Relaxed point defects in Ti5TaN6 (C2/m)

Each is one defect in a periodic cell, named by the atoms that it adds and removes. Nearby atoms may have rearranged, and its site needn't be the most stable one. Unless it was free, the lattice is the bulk crystal's, which may come from another functional.

O in place of one N atom (N47OTa8Ti40), relaxed in r2SCAN:
96
Lattice="3.4917 0 -9.8411 -10.4436 0 -0.0136 5.2218 9.0484 0.0068" pbc="T T T"
Ti -6.952 0.001 -9.839
Ti -1.751 0.001 -9.827
Ti -4.348 1.539 -9.843
Ti 3.495 2.981 -9.839
Ti -4.328 4.543 -9.827
Ti 0.894 4.508 -9.82
Ti -1.727 6.07 -9.846
Ti 0.874 7.512 -9.836
N -3.438 0.002 -8.648
N 1.772 0.001 -8.616
N -6.096 1.51 -8.615
N -0.865 1.523 -8.62
N -3.471 3.002 -8.623
N 1.739 3.014 -8.633
N -0.847 4.529 -8.625
N 4.374 4.523 -8.618
N -3.483 6.037 -8.64
N 1.751 6.049 -8.616
N -0.874 7.541 -8.608
N 4.357 7.528 -8.613
Ta -5.123 0.001 -7.45
Ta 0.019 0.002 -7.378
Ti -2.604 1.502 -7.378
Ti 2.577 1.587 -7.439
Ti -5.212 3.005 -7.397
Ti 0.018 3.015 -7.38
Ta -2.605 4.523 -7.384
Ta 2.617 4.529 -7.377
Ti 0.01 6.046 -7.39
Ti 5.24 6.036 -7.373
Ti -2.644 7.464 -7.445
Ti 2.618 7.55 -7.371
O -6.953 0.001 -6.166
N -4.356 1.517 -6.152
N -1.726 3.006 -6.152
N -1.744 0.001 -6.139
N 0.904 1.514 -6.145
N 3.499 2.997 -6.142
N -4.355 4.526 -6.143
N 0.867 4.525 -6.136
N 3.496 6.045 -6.145
N -1.723 6.055 -6.149
N 0.866 7.534 -6.145
N 6.126 7.537 -6.138
Ti -3.484 0.001 -4.935
Ti 1.652 0.001 -4.857
Ti -0.86 1.536 -4.934
Ti -6.047 1.608 -4.862
Ti -3.477 2.99 -4.928
Ti 1.752 2.976 -4.913
Ti -6.078 4.527 -4.935
Ti -0.856 4.524 -4.928
Ti -3.47 6.075 -4.92
Ti 1.745 6.062 -4.921
Ti -0.825 7.444 -4.855
Ti 4.361 7.515 -4.927
N -5.209 0.002 -3.73
N 0.008 0.001 -3.702
N -7.829 1.508 -3.72
N -2.608 1.522 -3.698
N -5.217 3.013 -3.693
N -0.004 3.005 -3.695
N -2.591 4.53 -3.712
N 2.631 4.522 -3.705
N -5.226 6.046 -3.702
N 0.005 6.038 -3.686
N -2.607 7.543 -3.714
N 2.614 7.53 -3.691
Ta -6.954 0.001 -2.483
Ta -1.717 0.002 -2.474
Ti -4.344 1.495 -2.465
Ti 0.885 1.511 -2.46
Ti -6.96 3.013 -2.471
Ti -1.736 3.027 -2.453
Ta -4.355 4.51 -2.481
Ta 0.867 4.541 -2.474
Ti -1.738 6.038 -2.464
Ti -4.337 7.54 -2.467
Ti 0.878 7.556 -2.458
Ti 3.485 6.024 -2.446
N -8.709 0.001 -1.226
N -3.489 0.001 -1.219
N -6.085 1.517 -1.235
N -0.856 1.518 -1.226
N -3.472 3.006 -1.231
N 1.751 3.026 -1.223
N -6.1 4.526 -1.222
N -0.878 4.525 -1.215
N -3.471 6.025 -1.23
N 1.75 6.045 -1.224
N -0.864 7.534 -1.228
N 4.366 7.534 -1.22
Ti -2.61 1.53 -0.009
Ti -5.219 2.996 -0.015
Ti 0.003 6.055 -0.009
Ti 2.612 7.522 -0.002

P in place of one N atom (N47PTa8Ti40), relaxed in r2SCAN:
96
Lattice="3.4917 0 -9.8411 -10.4436 0 -0.0136 5.2218 9.0484 0.0068" pbc="T T T"
Ti -4.336 4.524 -9.843
Ti 0.886 4.524 -9.837
N -3.394 0 -8.679
N 1.747 0 -8.651
N -6.078 1.528 -8.652
N 1.715 3.05 -8.659
N -3.507 5.998 -8.666
N -0.861 1.524 -8.625
N -3.474 2.995 -8.63
N -0.852 4.529 -8.636
N 4.37 4.519 -8.629
N 1.748 6.054 -8.623
N -0.856 7.521 -8.645
N 4.361 7.524 -8.618
Ta -5.097 0 -7.476
Ti 2.565 1.619 -7.489
Ti -2.656 7.429 -7.496
Ta 0.009 0 -7.384
Ti -2.589 1.499 -7.39
Ti -5.209 3.015 -7.398
Ti 0.01 3.03 -7.388
Ta -2.609 4.517 -7.394
Ta 2.613 4.532 -7.387
Ti 0.013 6.033 -7.391
Ti 5.232 6.018 -7.381
Ti 2.633 7.549 -7.383
N -4.313 1.534 -6.159
N -1.727 3.009 -6.154
N 0.909 7.514 -6.152
P -7.005 0 -6.119
N -1.745 0 -6.137
N 0.858 1.532 -6.148
N 3.499 3.035 -6.143
N -4.355 4.525 -6.143
N 0.867 4.524 -6.136
N -1.723 6.013 -6.15
N 3.495 6.04 -6.147
N 6.079 7.517 -6.141
Ti -3.477 0 -4.928
Ti -0.884 1.538 -4.922
Ti -6.008 1.653 -4.855
Ti -3.47 3.002 -4.924
Ti 1.739 2.982 -4.914
Ti -6.076 4.536 -4.922
Ti -0.854 4.512 -4.916
Ti 1.752 6.046 -4.917
Ti -3.483 6.066 -4.921
Ti 4.337 7.51 -4.915
Ti 1.572 0 -4.799
Ti -0.787 7.396 -4.848
N -5.188 0 -3.696
N -0.052 0 -3.664
N -7.844 1.53 -3.684
N -2.623 1.525 -3.693
N -5.198 3.049 -3.668
N -0.006 2.992 -3.691
N -2.588 4.532 -3.706
N 2.634 4.516 -3.699
N 0.024 6 -3.661
N -5.228 6.056 -3.698
N -2.622 7.518 -3.677
N 2.599 7.523 -3.686
Ta -6.957 0 -2.475
Ta -1.742 0 -2.461
Ti -4.349 1.512 -2.462
Ti -6.953 3.02 -2.465
Ti -1.735 3.021 -2.461
Ta -4.349 4.532 -2.471
Ta 0.872 4.516 -2.464
Ti -1.731 6.028 -2.458
Ti 3.487 6.027 -2.454
Ti -4.359 7.54 -2.451
Ti 0.873 7.537 -2.455
Ti 0.863 1.509 -2.445
N -8.713 0 -1.229
N -3.496 0 -1.219
N -6.078 1.521 -1.24
N -0.873 1.521 -1.221
N -3.473 3.015 -1.232
N 1.752 3.004 -1.222
N -6.102 4.523 -1.223
N -0.88 4.525 -1.216
N -3.47 6.044 -1.229
N 1.749 6.033 -1.226
N -0.856 7.527 -1.233
N 4.349 7.527 -1.214
Ti -5.222 0 -0.013
Ti -0.003 0 -0.002
Ti -7.824 1.534 -0.019
Ti -2.617 1.541 -0.003
Ti -5.22 2.991 -0.011
Ti -0.003 2.993 -0.004
Ti -5.225 6.055 -0.011
Ti 0.002 6.057 -0.005
Ti -2.602 7.515 -0.012
Ti 2.605 7.507 0.004

C in place of one N atom (CN47Ta8Ti40), relaxed in r2SCAN:
96
Lattice="3.4917 0 -9.8411 -10.4436 0 -0.0136 5.2218 9.0484 0.0068" pbc="T T T"
Ti -6.939 0.02 -9.835
Ti -4.363 1.533 -9.834
Ti 3.5 2.971 -9.824
Ti 6.103 4.531 -9.834
Ti 0.882 7.505 -9.84
C -6.092 1.524 -8.634
N -0.867 1.519 -8.621
N -3.47 3.008 -8.622
N 1.736 3.01 -8.617
N -0.849 4.526 -8.632
N 4.373 4.531 -8.622
N -3.479 6.043 -8.625
N 1.742 6.045 -8.619
N -0.868 7.525 -8.619
N 4.355 7.528 -8.614
N 1.77 9.044 -8.624
N 6.975 9.046 -8.619
Ta -5.227 0.025 -7.41
Ti -2.592 1.504 -7.386
Ti 2.645 1.507 -7.395
Ti -5.226 2.994 -7.407
Ti 0.002 3.019 -7.38
Ta -2.599 4.528 -7.385
Ta 2.615 4.533 -7.385
Ti 0.011 6.027 -7.381
Ti 5.231 6.033 -7.374
Ti -2.607 7.534 -7.39
Ti 2.624 7.537 -7.376
Ta 5.224 9.047 -7.372
N -1.75 0.002 -6.137
N -4.336 1.517 -6.149
N 0.882 1.517 -6.149
N -1.73 3.003 -6.15
N 3.49 3.012 -6.14
N -4.355 4.526 -6.146
N 0.868 4.523 -6.135
N -1.727 6.044 -6.148
N 3.494 6.043 -6.141
N 0.886 7.523 -6.146
N 6.109 7.528 -6.139
N -1.746 9.042 -6.136
Ti 1.741 0 -4.919
Ti -6.091 1.534 -4.917
Ti -0.872 1.536 -4.917
Ti -3.473 2.991 -4.928
Ti 1.74 2.984 -4.915
Ti -0.865 4.52 -4.931
Ti 4.357 4.53 -4.917
Ti 1.752 6.048 -4.904
Ti -3.472 6.068 -4.919
Ti -0.862 7.504 -4.919
Ti 4.358 7.517 -4.926
Ti 1.75 9.042 -4.917
N 0.013 -0.001 -3.707
N -7.837 1.52 -3.708
N -2.614 1.52 -3.7
N -5.22 3.007 -3.705
N -0.008 3.008 -3.695
N -2.595 4.529 -3.712
N 2.63 4.512 -3.703
N -5.224 6.042 -3.703
N -0.004 6.044 -3.697
N -2.615 7.54 -3.701
N 2.609 7.523 -3.694
N 0.022 9.046 -3.709
Ta -6.954 0.005 -2.476
Ti -4.341 1.505 -2.472
Ti 0.879 1.506 -2.469
Ti -6.954 3.02 -2.476
Ti -1.743 3.024 -2.467
Ta -4.349 4.519 -2.462
Ta 0.871 4.531 -2.466
Ti -1.741 6.039 -2.471
Ti 3.479 6.022 -2.464
Ti -4.351 7.538 -2.471
Ti 0.873 7.548 -2.455
Ta 3.48 9.042 -2.46
N -3.491 0.002 -1.219
N -6.085 1.519 -1.237
N -0.866 1.517 -1.235
N -3.47 3.003 -1.231
N 1.749 3.012 -1.23
N -6.107 4.526 -1.224
N -0.882 4.529 -1.22
N -3.473 6.044 -1.234
N 1.747 6.044 -1.226
N -0.866 7.532 -1.229
N 4.359 7.529 -1.221
N -3.488 9.042 -1.228
Ti -5.218 -0.001 -0.011
Ti -2.619 1.537 -0.005
Ti -5.216 2.99 -0.015
Ti -2.617 4.529 -0.006
Ti -5.222 6.057 -0.01
Ti -0.001 6.063 0
Ti 2.607 7.509 0

Se in place of one N atom (N47SeTa8Ti40), relaxed in r2SCAN:
96
Lattice="3.4917 0 -9.8411 -10.4436 0 -0.0136 5.2218 9.0484 0.0068" pbc="T T T"
Ti -6.956 0.001 -9.832
Ti -1.734 0.001 -9.839
Ti -4.327 4.53 -9.828
Ti 0.894 4.522 -9.821
N -3.349 0.002 -8.71
N 1.701 3.078 -8.688
N -3.521 5.973 -8.695
N 1.754 0.001 -8.637
N -6.08 1.519 -8.636
N -0.853 1.529 -8.628
N -3.468 2.988 -8.632
N -0.854 4.536 -8.633
N 4.368 4.515 -8.627
N 1.754 6.063 -8.625
N -0.859 7.532 -8.629
N 4.369 7.522 -8.621
Ta -4.993 0.001 -7.532
Ti 2.519 1.703 -7.529
Ti -2.702 7.349 -7.535
Ta 0.022 0.002 -7.382
Ti -2.581 1.493 -7.39
Ti -5.213 2.999 -7.399
Ti 0.017 3.034 -7.391
Ta -2.614 4.514 -7.396
Ta 2.607 4.537 -7.389
Ti 5.239 6.017 -7.384
Ti 0.008 6.053 -7.392
Ti 2.641 7.559 -7.384
N -4.326 1.533 -6.155
N -1.725 3.011 -6.156
Se -6.998 0.001 -6.136
N -1.739 0.001 -6.135
N 0.87 1.528 -6.142
N 3.501 3.028 -6.138
N -4.355 4.523 -6.142
N 0.867 4.528 -6.135
N -1.721 6.023 -6.145
N 3.497 6.04 -6.149
N 0.896 7.519 -6.149
N 6.092 7.524 -6.135
Ti -3.487 0.001 -4.937
Ti -0.892 1.542 -4.924
Ti -3.465 3.009 -4.919
Ti 1.748 2.974 -4.912
Ti -6.068 4.542 -4.922
Ti -0.846 4.509 -4.915
Ti 1.757 6.043 -4.912
Ti -3.474 6.078 -4.919
Ti 4.329 7.51 -4.917
Ti -5.983 1.709 -4.79
Ti -0.761 7.343 -4.783
Ti 1.513 0.002 -4.75
N -5.191 0.002 -3.708
N -0.072 0.001 -3.653
N -7.841 1.522 -3.692
N -2.621 1.528 -3.689
N -0.006 2.987 -3.687
N -5.183 3.071 -3.651
N -2.582 4.538 -3.704
N 2.64 4.513 -3.698
N -5.227 6.064 -3.694
N -2.619 7.529 -3.685
N 2.601 7.524 -3.682
N 0.039 5.981 -3.645
Ta -6.949 0.001 -2.484
Ta -1.733 0.002 -2.465
Ti -4.341 1.514 -2.464
Ti -6.951 3.021 -2.463
Ti -1.736 3.029 -2.452
Ta -4.351 4.532 -2.479
Ta 0.871 4.52 -2.472
Ti -1.73 6.03 -2.457
Ti 0.881 7.538 -2.457
Ti 0.867 1.505 -2.436
Ti 3.486 6.022 -2.445
Ti -4.354 7.546 -2.442
N -8.711 0.001 -1.226
N -3.492 0.001 -1.218
N -6.069 1.522 -1.243
N -0.872 1.519 -1.219
N -3.471 3.024 -1.233
N 1.754 3.007 -1.219
N -6.099 4.524 -1.223
N -0.877 4.527 -1.216
N -3.468 6.044 -1.225
N 1.751 6.027 -1.226
N -0.847 7.529 -1.237
N 4.35 7.533 -1.212
Ti -7.818 1.525 -0.021
Ti -2.614 1.549 -0.008
Ti -5.214 2.999 -0.018
Ti -0.006 2.992 -0.006
Ti -5.228 6.059 -0.012
Ti 0.008 6.052 -0.012
Ti -2.596 7.526 -0.014
Ti 2.607 7.502 -0.001

Si in place of one N atom (N47SiTa8Ti40), relaxed in r2SCAN:
96
Lattice="3.4917 0 -9.8411 -10.4436 0 -0.0136 5.2218 9.0484 0.0068" pbc="T T T"
N -3.399 0 -8.675
N 1.743 0 -8.659
N -6.075 1.532 -8.658
N 1.717 3.051 -8.655
N -3.505 5.998 -8.662
N -0.853 7.516 -8.652
N -0.862 1.523 -8.625
N -3.474 2.997 -8.63
N -0.851 4.528 -8.638
N 4.371 4.521 -8.631
N 1.748 6.052 -8.624
N 4.36 7.526 -8.618
Ta -5.12 0 -7.464
Ti 2.576 1.604 -7.49
Ti -2.646 7.444 -7.497
Ta 0.001 0 -7.383
Ti -2.588 1.499 -7.392
Ti -5.204 3.024 -7.397
Ti 0.01 3.03 -7.388
Ta -2.606 4.517 -7.393
Ta 2.615 4.531 -7.386
Ti 0.017 6.025 -7.39
Ti 5.232 6.018 -7.381
Ti 2.634 7.549 -7.385
N -4.305 1.537 -6.16
N -1.725 3.009 -6.155
N -1.72 6.008 -6.151
N 0.916 7.511 -6.153
Si -7.022 0 -6.101
N -1.746 0 -6.136
N 0.85 1.534 -6.148
N 3.501 3.04 -6.144
N -4.354 4.526 -6.142
N 0.868 4.522 -6.136
N 3.496 6.04 -6.148
N 6.072 7.515 -6.142
Ti -3.468 0 -4.927
Ti -0.887 1.539 -4.921
Ti -6.003 1.648 -4.868
Ti -3.464 3.006 -4.925
Ti 1.737 2.986 -4.916
Ti -6.076 4.539 -4.923
Ti -0.855 4.509 -4.916
Ti 1.757 6.042 -4.918
Ti -3.485 6.063 -4.923
Ti -0.781 7.401 -4.861
Ti 4.335 7.51 -4.914
Ti 1.564 0 -4.794
N -5.183 0 -3.688
N -0.061 0 -3.657
N -7.846 1.534 -3.677
N -2.625 1.526 -3.693
N -0.004 2.994 -3.692
N -5.197 3.051 -3.669
N -2.587 4.533 -3.706
N 2.635 4.516 -3.699
N 0.025 5.997 -3.662
N -5.226 6.055 -3.698
N -2.624 7.514 -3.67
N 2.597 7.523 -3.686
Ta -6.961 0 -2.47
Ta -1.753 0 -2.454
Ti -4.35 1.514 -2.461
Ti -6.954 3.02 -2.465
Ti -1.734 3.018 -2.465
Ta -4.344 4.538 -2.463
Ta 0.878 4.511 -2.457
Ti -1.732 6.028 -2.458
Ti 3.488 6.03 -2.458
Ti 0.872 7.535 -2.454
Ti 0.861 1.511 -2.442
Ti -4.361 7.537 -2.449
N -8.714 0 -1.23
N -3.499 0 -1.218
N -6.077 1.522 -1.24
N -0.875 1.524 -1.221
N -3.472 3.015 -1.232
N 1.753 2.998 -1.221
N -6.102 4.523 -1.224
N -0.88 4.526 -1.217
N 1.75 6.034 -1.225
N -3.469 6.05 -1.228
N -0.856 7.526 -1.233
N 4.347 7.525 -1.214
Ti -5.214 0 -0.024
Ti 0.001 0 -0.013
Ti -7.822 1.534 -0.022
Ti -2.619 1.542 -0.003
Ti -5.22 2.989 -0.006
Ti -0.001 2.997 -0.007
Ti -7.831 4.519 -0.013
Ti -2.609 4.53 -0.006
Ti -5.223 6.052 -0.014
Ti 0.002 6.06 0
Ti -2.6 7.514 -0.015
Ti 2.603 7.506 0.004
